Relaxed structures: Pm-3m LaZn(110) on Fm-3m CaF2(110)

1 cell of LaZn(110) on 1 of CaF2(110), with [001] along [1-10]; the film is strained by +2.7% and +2.7% in the plane and −2.4% along its normal. The learned potential PET-MAD placed the film on the substrate, for up to three pairs of terminations. DFT then relaxed up to 6 Å on each side of the interface, with the rest of the substrate held and the rest of the film rigid, and the same atoms of each slab alone.

The strained slab of Pm-3m LaZn(110) alone (5 La and 5 Zn atoms), relaxed in r2SCAN+rVV10:
10
Lattice="3.8374 0 0 0 5.4269 0 0 0 24" pbc="T T F"
Zn 3.809 5.416 6.94
La 1.891 2.703 6.951
Zn 3.81 2.708 9.383
La 1.891 5.421 9.421
La 1.89 2.709 11.999
Zn 3.809 5.422 11.999
La 1.895 5.422 14.511
Zn 3.812 2.71 14.618
Zn 3.813 5.408 17.017
La 1.888 2.697 17.063
